Relaxed structures: amorphous Mo51Co49

A learned potential made each cell by melting and quenching, and DFT then relaxed it at 0 K.

A cell of the glass, with its volume free (Co48Mo50), relaxed in r2SCAN:
98
Lattice="10.9303 0 0 0 10.9303 0 0 0 10.9303" pbc="T T T"
Mo 2.16 8.187 0.13
Mo 4.722 2.139 0.256
Mo 0.825 5.968 0.32
Mo 4.014 6.449 0.421
Co 10.534 1.156 0.714
Co 5.578 4.716 0.729
Co 3.976 10.457 0.761
Mo 7.104 2.536 0.918
Co 6.95 6.829 0.98
Mo 2.939 4.242 1.545
Co 8.667 8.636 1.606
Mo 6.24 9.06 1.616
Co 8.297 0.501 1.694
Mo 1.738 10.497 1.687
Mo 9.488 3.261 1.751
Co 0.216 8.058 1.84
Mo 9.498 6.205 1.991
Co 1.019 2.219 2.175
Co 3.717 8.627 2.168
Co 3.314 1.502 2.26
Co 7.294 4.749 2.369
Co 2.211 6.745 2.389
Mo 5.705 0.577 2.487
Co 0.686 4.552 2.624
Mo 10.351 10.275 2.602
Mo 5.1 3.47 2.817
Mo 4.928 6.303 2.936
Mo 7.394 7.11 3.496
Co 1.388 8.954 3.725
Mo 7.941 10.123 3.719
Mo 7.353 2.304 3.775
Co 2.634 3.05 3.759
Mo 9.795 1.643 3.897
Co 5.536 8.96 3.926
Mo 3.655 10.586 3.945
Co 9.588 8.033 3.965
Co 1.322 0.837 4.08
Mo 9.236 4.763 4.06
Mo 2.758 5.384 4.378
Mo 0.473 6.539 4.356
Co 3.324 7.861 4.464
Co 4.693 1.892 4.575
Co 6.707 4.778 4.628
Mo 0.481 3.492 5.007
Co 6.131 0.123 5.143
Co 4.62 4.24 5.313
Co 5.626 7.033 5.347
Mo 10.378 9.991 5.284
Co 8.217 6.304 5.818
Co 2.043 10.133 5.762
Co 8.327 0.647 5.861
Mo 7.498 8.834 5.864
Mo 8.693 3.343 6.006
Mo 2.717 2.451 6.073
Mo 4.448 9.166 6.343
Mo 1.568 7.67 6.37
Co 4.307 0.598 6.499
Mo 10.891 1.262 6.499
Co 1.709 4.949 6.544
Co 9.891 7.971 6.529
Mo 6.257 2.617 6.688
Co 3.79 6.47 6.651
Mo 10.327 5.621 6.858
Mo 6.253 5.474 7.145
Co 3.876 4.289 7.556
Co 0.523 9.716 7.698
Mo 6.539 10.923 7.772
Mo 2.27 0.479 7.87
Co 8.672 1.727 7.904
Co 10.545 3.393 7.935
Mo 5.995 8.202 8.011
Mo 9.013 9.889 7.963
Co 8.15 4.253 8.3
Co 8.481 6.942 8.25
Co 1.803 3.064 8.357
Mo 2.955 8.386 8.427
Mo 4.256 2.108 8.536
Mo 1.865 5.808 8.834
Co 4.396 6.282 8.934
Mo 0.005 7.703 8.925
Mo 10.922 1.023 9.121
Co 6.795 1.989 9.309
Mo 5.792 4.119 9.332
Co 10.12 5.283 9.323
Mo 4.415 10.553 9.26
Co 6.677 6.415 9.676
Co 1.722 10.183 9.894
Co 9.235 2.858 10.015
Mo 7.657 8.884 10.042
Co 3.294 4.192 10.053
Mo 8.523 0.467 10.164
Co 5.03 8.445 10.415
Mo 2.322 1.559 10.643
Mo 0.607 3.507 10.638
Co 9.282 7.165 10.699
Mo 10.43 9.555 10.797
Mo 8.229 4.863 10.893
Co 6.279 10.914 10.893

A cell of the glass, with its volume free (Co50Mo52), relaxed in r2SCAN:
102
Lattice="11.0793 0 0 0 11.0793 0 0 0 11.0793" pbc="T T T"
Co 8.995 0.927 0.149
Mo 7.466 2.814 0.125
Mo 2.633 9.564 0.088
Mo 10.634 2.737 0.268
Mo 2.332 3.773 0.283
Mo 1.949 6.855 0.414
Mo 8.813 9.661 0.473
Co 5.317 10.382 0.665
Co 0.215 8.798 0.908
Co 1.651 1.145 1.039
Co 5.21 1.879 1.069
Co 11.056 5.134 1.05
Co 5.477 4.231 1.258
Mo 8.309 4.912 1.269
Co 6.765 8.81 1.608
Co 3.968 5.973 1.739
Mo 7.246 0.538 1.796
Co 3.654 0.203 1.945
Co 6.401 6.514 1.869
Co 4.143 8.705 1.949
Mo 9.111 7.319 2.097
Mo 10.579 0.302 2.212
Co 9.085 2.333 2.223
Co 0.778 2.83 2.359
Co 1.788 10.067 2.444
Mo 3.418 3.076 2.53
Co 1.755 5.113 2.503
Co 8.81 9.711 3.037
Mo 6.785 2.875 3.092
Mo 10.104 4.341 3.135
Mo 2.288 7.567 3.147
Co 11.013 8.917 3.172
Co 0.008 6.559 3.256
Co 4.936 1.199 3.454
Co 5.386 4.854 3.533
Mo 6.092 10.138 3.592
Mo 4.994 7.294 3.839
Mo 7.748 5.492 3.899
Co 7.455 7.95 3.888
Co 8.434 0.823 3.954
Mo 2.005 1.152 4.022
Co 10.587 1.887 4.211
Co 3.216 5.44 4.241
Mo 3.619 9.788 4.285
Mo 1.342 3.767 4.71
Mo 4.236 3.105 4.916
Co 8.715 3.085 4.899
Co 1.465 9.152 4.93
Mo 9.72 7.893 5.061
Mo 10.56 10.598 5.21
Co 7.927 10.041 5.252
Co 10.014 5.32 5.376
Mo 6.498 1.432 5.572
Mo 1.073 6.408 5.564
Co 4.226 0.593 5.67
Co 6.729 3.916 5.717
Mo 5.887 8.721 5.818
Co 5.236 5.721 5.879
Mo 7.691 6.526 6.216
Mo 3.343 7.357 6.179
Co 0.135 1.996 6.412
Co 1.803 0.16 6.469
Co 2.924 4.783 6.54
Co 2.493 2.379 6.577
Mo 8.793 1.007 6.656
Mo 0.831 8.668 7.141
Mo 3.65 9.696 7.133
Co 4.862 3.427 7.231
Co 0.598 4.142 7.166
Mo 9.008 4.146 7.245
Mo 8.749 9.135 7.263
Mo 6.391 10.63 7.527
Mo 10.373 6.557 7.756
Mo 10.837 10.862 7.945
Co 6.59 4.927 7.999
Mo 4.203 1.159 8.052
Co 4.374 5.663 8.192
Mo 5.624 7.804 8.172
Mo 7.04 2.418 8.258
Mo 1.815 6.182 8.438
Co 2.845 3.678 8.678
Mo 8.032 6.909 8.682
Co 2.181 10.493 8.895
Mo 9.774 2.116 8.952
Mo 1.343 1.833 9.131
Co 3.177 8.038 9.097
Co 8.543 11.009 9.084
Co 4.614 9.984 9.446
Co 9.645 8.842 9.459
Co 0.841 8.563 9.593
Mo 0.443 4.509 9.689
Mo 8.784 4.649 9.774
Co 6.994 9.18 9.798
Mo 4.971 3.275 9.876
Mo 6.404 0.67 10.049
Co 3.625 5.602 10.309
Mo 6.158 5.538 10.43
Mo 3.538 1.053 10.51
Mo 0.073 10.966 10.579
Mo 10.342 6.842 10.687
Mo 4.994 7.854 10.876
Co 7.834 7.292 11.056

A cell of the glass, with its volume free (Co48Mo50), relaxed in r2SCAN:
98
Lattice="10.9473 0 0 0 10.9473 0 0 0 10.9473" pbc="T T T"
Co 7.015 4.998 0.133
Mo 4.216 0.548 0.43
Mo 9.099 6.743 0.356
Co 1.464 1.83 0.481
Co 8.075 2.849 0.532
Mo 2.208 4.542 0.548
Co 0.041 10.733 0.612
Mo 2.337 9.573 0.818
Co 6.49 9.837 0.932
Co 10.699 3.787 1.042
Co 8.904 9.093 1.208
Co 3.764 2.885 1.315
Co 8.583 0.424 1.393
Mo 4.553 5.835 1.594
Co 0.263 8.22 1.681
Mo 4.575 8.441 1.723
Co 2.306 6.946 1.84
Co 8.743 4.852 1.931
Mo 6.344 1.278 2.156
Co 10.48 1.673 2.158
Mo 6.215 3.903 2.21
Mo 6.938 6.838 2.175
Co 1.562 3.128 2.55
Mo 0.279 5.72 2.543
Mo 1.921 0.704 2.705
Co 4.452 10.663 2.758
Co 8.413 2.652 2.913
Co 3.248 4.535 3.146
Mo 10.363 10.081 3.051
Mo 9.24 7.414 3.18
Mo 7.184 9.496 3.228
Mo 2.438 9.167 3.383
Mo 4.135 2.19 3.637
Mo 10.481 3.637 3.928
Co 5.429 5.282 4.083
Mo 3.418 6.852 4.132
Mo 8.052 0.638 4.328
Mo 8.033 5 4.286
Co 0.772 7.612 4.255
Co 10.414 1.275 4.492
Co 6.385 2.892 4.637
Co 1.532 4.934 4.599
Co 4.813 9.057 4.608
Co 5.687 0.408 4.702
Mo 6.562 7.337 4.763
Co 3.333 0.08 4.902
Mo 1.899 2.394 5.006
Mo 9.35 8.996 5.172
Mo 0.864 10.507 5.295
Mo 10.255 5.824 5.452
Mo 8.755 2.812 5.786
Mo 3.917 4.408 5.812
Co 7.02 9.64 5.893
Co 4.401 1.948 6.15
Co 4.618 7.02 6.22
Mo 2.624 8.819 6.286
Co 8.29 6.984 6.406
Mo 6.471 4.904 6.489
Mo 1.923 6.221 6.561
Co 0.153 8.01 6.555
Mo 9.123 0.152 6.778
Co 0.233 1.744 6.773
Mo 6.728 1.614 6.876
Mo 4.814 10.177 6.961
Co 0.145 4.083 7.23
Mo 2.55 0.753 7.259
Co 8.862 4.71 7.262
Co 2.279 3.217 7.365
Co 6.334 8.061 7.684
Mo 0.336 10.03 7.827
Co 8.979 8.668 7.859
Co 4.631 3.395 8.009
Co 7.096 10.396 8.175
Co 5.077 5.84 8.258
Mo 10.466 6.426 8.335
Co 3.906 7.857 8.311
Mo 9.295 2.33 8.462
Co 5.01 1.074 8.739
Co 1.616 7.834 8.662
Mo 2.512 5.26 8.813
Mo 7.642 6.244 8.816
Mo 6.992 3.405 8.855
Co 0.73 1.26 9.131
Mo 2.618 10.163 9.256
Co 9.375 10.847 9.418
Co 0.717 3.632 9.604
Mo 3.054 2.356 9.666
Mo 5.077 9.591 9.738
Mo 9.383 4.539 9.994
Mo 7.845 8.853 9.967
Mo 10.737 8.779 10.099
Mo 7.143 0.791 10.207
Mo 4.7 4.629 10.279
Co 3.313 7.188 10.524
Mo 5.92 7.256 10.479
Mo 0.74 6.467 10.712
Co 10.017 1.806 10.767
Co 5.655 2.527 10.849

A cell of the glass, with its volume free (Co50Mo52), relaxed in r2SCAN:
102
Lattice="11.0749 0 0 0 11.0749 0 0 0 11.0749" pbc="T T T"
Mo 9.846 3.481 0.258
Co 5.484 2.826 0.352
Mo 6.708 6.903 0.4
Mo 7.933 10.213 0.368
Mo 3.191 1.685 0.68
Co 1.433 3.78 0.808
Co 4.255 7.626 0.828
Co 9.046 7.959 0.846
Mo 3.819 10.209 0.839
Mo 0.422 1.466 1.181
Mo 1.651 8.46 1.45
Mo 3.756 4.389 1.531
Mo 0.277 5.873 1.471
Co 10.568 10.005 1.529
Co 6.178 4.836 1.731
Mo 6.299 0.548 1.879
Co 9.125 0.88 1.893
Mo 8.854 5.22 2.048
Mo 7.678 2.865 2.164
Co 1.851 10.943 2.23
Co 2.881 6.526 2.347
Mo 5.879 9.058 2.379
Co 10.854 3.377 2.641
Co 5.073 2.597 2.734
Co 7.633 7.146 2.745
Co 8.231 9.656 2.686
Mo 2.336 2.378 3.111
Mo 5.195 6.709 3.123
Mo 10.039 7.84 3.06
Co 4.118 0.349 3.215
Mo 3.324 9.002 3.394
Co 2.003 4.772 3.523
Co 10.994 1.019 3.582
Co 0.75 9.547 3.741
Co 1.264 7.179 3.797
Co 8.288 1.024 4.062
Mo 6.89 4.673 4.107
Mo 10.799 5.387 4.157
Mo 4.397 4.389 4.265
Mo 9.1 3.341 4.617
Mo 9.611 10.134 4.561
Mo 6.216 10.662 4.594
Co 6.44 2.238 4.651
Co 8.633 6.111 4.818
Mo 2.008 0.32 4.894
Co 3.481 6.602 4.897
Mo 7.648 8.32 4.926
Co 5.128 8.438 4.982
Co 4.218 1.724 5.148
Mo 0.602 3.076 5.201
Mo 1.999 8.59 5.697
Co 10.131 1.216 5.818
Co 2.854 3.503 5.792
Co 1.679 5.718 5.874
Mo 10.569 7.748 5.856
Co 4.096 10.408 5.926
Mo 5.851 6.305 6.064
Co 0.265 10.278 6.265
Co 7.999 10.849 6.269
Co 5.641 3.653 6.434
Co 7.912 4.507 6.595
Mo 10.422 5.283 6.779
Mo 7.975 2.047 6.903
Co 8.243 6.911 7.057
Mo 5.631 0.901 7.155
Mo 3.833 8.02 7.216
Mo 6.449 8.978 7.192
Mo 1.56 1.441 7.27
Co 9.125 9.179 7.407
Co 10.368 2.953 7.498
Co 3.816 2.559 7.641
Co 1.556 4.016 7.694
Co 2.475 10.273 7.678
Mo 4.029 5.125 7.824
Mo 10.161 0.385 8.159
Mo 1.747 6.646 8.225
Mo 0.531 8.998 8.25
Co 10.029 7.063 8.584
Mo 6.749 5.653 8.669
Co 4.838 10.022 8.686
Co 8.957 4.667 8.753
Mo 6.125 2.943 8.921
Mo 7.566 11.06 8.953
Co 8.817 2.442 9.207
Mo 3.382 0.811 9.34
Mo 4.914 7.297 9.322
Mo 7.798 8.107 9.38
Mo 0.708 2.226 9.655
Mo 0.285 4.957 9.7
Mo 3.075 3.586 9.8
Mo 2.885 8.809 9.86
Co 9.801 9.516 9.946
Co 5.577 0.616 10.447
Co 5.078 5.044 10.549
Mo 1.173 10.668 10.5
Co 9.764 0.721 10.631
Co 9.129 6.027 10.644
Mo 0.233 7.679 10.646
Mo 2.618 6.089 10.745
Co 5.799 9.289 10.714
Co 7.461 4.26 10.8
Co 7.621 1.738 11.001

A cell of the glass, with its volume free (Co48Mo50), relaxed in r2SCAN:
98
Lattice="10.9337 0 0 0 10.9337 0 0 0 10.9337" pbc="T T T"
Co 4.267 7.544 0.136
Mo 8.921 2.41 0.267
Co 9.105 6.543 0.263
Mo 3.217 10.495 0.483
Mo 0.717 1.948 0.605
Mo 4.507 4.889 0.698
Mo 7.014 0.405 1.005
Mo 10.561 4.771 1.095
Mo 6.57 6.665 1.053
Mo 8.271 8.835 1.212
Mo 3.199 2.335 1.417
Co 7.965 4.384 1.475
Mo 2.118 5.965 1.541
Co 10.852 7.51 1.601
Mo 0.514 9.922 1.625
Mo 5.762 2.96 1.931
Mo 5.284 9.127 2.018
Co 2.704 8.308 2.172
Co 10.021 2.882 2.429
Mo 9.59 0.452 2.452
Co 8.664 6.53 2.598
Co 4.431 6.712 2.557
Co 5.228 0.71 2.799
Co 1.154 1.381 2.882
Mo 1.398 3.817 3.091
Co 3.808 4.422 3.07
Co 6.366 5.122 3.111
Mo 2.994 10.65 3.109
Mo 7.644 2.046 3.237
Co 7.295 10.307 3.287
Co 10.873 6.215 3.517
Mo 9.424 8.78 3.608
Mo 6.716 7.648 3.728
Co 1.063 8.383 3.827
Mo 8.9 4.524 3.95
Co 3.558 2.135 3.955
Co 2.255 6.208 4.078
Mo 3.662 8.234 4.508
Co 5.341 9.807 4.45
Co 10.317 2.352 4.617
Mo 0.598 10.753 4.587
Mo 5.483 3.318 4.847
Co 4.729 5.898 4.759
Co 8.845 0.275 4.857
Co 0.242 4.595 5.214
Co 1.605 1.998 5.273
Co 8.829 6.852 5.444
Co 3.311 0.175 5.509
Co 7.016 5.123 5.521
Co 7.551 9.354 5.504
Mo 6.022 0.859 5.576
Mo 2.787 4.347 5.581
Co 0.297 6.966 5.794
Mo 8.19 2.552 5.861
Co 1.93 9.03 6.08
Mo 10.261 9.308 6.085
Mo 5.96 7.523 6.221
Co 10.381 0.956 6.635
Co 4.293 9.426 6.689
Mo 3.054 6.901 6.807
Mo 3.693 2.354 6.856
Mo 9.269 4.594 6.957
Mo 0.639 3.024 7.202
Mo 8.043 0.218 7.33
Mo 4.818 5.071 7.259
Mo 1.663 0.155 7.433
Co 0.963 5.604 7.592
Mo 8.492 8.374 7.609
Mo 6.383 3.103 7.724
Co 7.235 5.974 7.692
Co 6.205 9.582 7.89
Mo 4.738 0.697 8.314
Co 2.526 4.022 8.331
Mo 0.849 8.175 8.26
Co 10.153 10.209 8.42
Mo 8.747 2.402 8.524
Co 5.044 7.48 8.54
Mo 9.759 6.439 8.626
Mo 3.208 9.187 8.866
Co 10.877 1.447 9.079
Mo 2.969 6.148 9.403
Co 6.919 0.958 9.479
Mo 2.433 1.794 9.466
Co 4.42 3.359 9.535
Mo 10.907 3.941 9.504
Co 5.7 5.435 9.589
Co 7.98 9.85 9.647
Mo 7.287 7.536 9.708
Mo 8.12 4.765 9.784
Co 1.095 10.447 9.943
Co 10.115 8.521 10.24
Co 0.597 6.264 10.281
Mo 5.555 9.646 10.356
Co 6.535 3.072 10.508
Mo 9.659 0.059 10.755
Co 4.852 1.307 10.827
Mo 1.771 8.256 10.843
Co 2.06 4.119 10.878

A cell of the glass, with its volume free (Co50Mo52), relaxed in r2SCAN:
102
Lattice="11.0752 0 0 0 11.0752 0 0 0 11.0752" pbc="T T T"
Mo 7.01 2.972 0.133
Mo 2.766 8.69 0.286
Mo 0.162 7.073 0.362
Mo 0.265 2.659 0.518
Mo 9.424 4.722 0.597
Mo 2.844 6.196 0.747
Mo 2.832 3.745 0.941
Co 8.716 7.846 0.886
Co 5.088 7.111 1.036
Co 8.663 10.503 1.03
Mo 2.711 1.316 1.342
Co 9.033 1.802 1.26
Mo 7.202 5.677 1.306
Mo 6.579 9.041 1.265
Co 4.627 10.621 1.313
Mo 10.82 9.367 1.417
Co 5.123 2.104 1.705
Co 0.616 5.046 1.774
Co 0.154 0.728 2.026
Co 2.031 10.171 2.142
Mo 6.993 0.681 2.335
Mo 5.124 4.631 2.376
Co 7.391 3.154 2.485
Co 4.03 8.751 2.604
Mo 1.385 7.381 2.744
Mo 9.483 6.609 2.888
Co 1.028 2.969 2.96
Mo 9.637 3.876 3.075
Co 2.63 5.027 3.188
Co 3.469 2.833 3.34
Mo 8.563 9.306 3.288
Mo 6.42 7.408 3.395
Mo 4.04 0.316 3.591
Co 4.02 6.763 3.584
Co 5.944 9.884 3.575
Co 0.027 10.109 3.805
Mo 9.69 1.146 3.854
Co 7.267 5.051 3.983
Mo 1.658 1.038 4.216
Mo 5.852 2.64 4.271
Mo 0.476 5.179 4.323
Mo 2.2 9.253 4.428
Co 7.51 0.364 4.686
Mo 10.752 7.763 4.775
Co 4.416 4.599 4.933
Co 8.208 2.876 4.968
Co 8.232 7.322 5.136
Co 2.215 3.624 5.189
Mo 2.385 6.55 5.513
Co 3.868 1.964 5.579
Mo 4.31 8.569 5.645
Mo 10.802 2.928 5.681
Mo 9.131 5.213 5.676
Co 5.251 11.073 5.656
Mo 5.82 6.459 5.823
Mo 6.861 9.213 5.78
Mo 9.42 9.846 5.76
Co 0.347 0.289 6.118
Co 6.521 4.185 6.312
Co 2.947 10.806 6.311
Co 9.135 1.13 6.472
Mo 6.637 1.623 6.676
Co 0.178 6.202 6.672
Mo 1.125 8.993 6.768
Co 1.94 1.961 6.864
Mo 4.165 3.666 7.422
Mo 1.606 4.378 7.515
Co 3.738 6.236 7.454
Mo 8.456 3.386 7.586
Co 7.858 6.243 7.614
Co 10.214 7.917 7.694
Co 5.639 7.736 7.903
Mo 8.021 8.803 8.03
Mo 4.235 1.17 8.087
Mo 5.77 10.237 8.139
Co 10.143 10.464 8.072
Co 10.217 4.8 8.193
Co 1.546 0.065 8.315
Mo 10.819 1.992 8.275
Mo 3.329 8.842 8.272
Co 5.76 5.343 8.439
Mo 7.982 0.821 8.737
Co 6.208 2.959 8.826
Mo 1.587 6.782 8.837
Mo 2.101 2.332 9.534
Co 3.287 4.721 9.545
Mo 0.828 9.13 9.598
Co 7.713 4.814 9.678
Mo 9.475 6.592 9.668
Co 4.224 6.911 9.755
Co 9.307 2.936 9.966
Mo 6.795 7.143 10.074
Co 9.608 9.006 10.052
Mo 3.408 10.919 10.079
Mo 0.736 4.694 10.174
Co 7.484 9.757 10.18
Co 5.102 9.059 10.288
Mo 10.01 0.463 10.382
Co 4.402 2.527 10.367
Mo 6.065 0.543 10.669
Co 5.28 4.852 10.805
Co 1.145 0.104 10.92
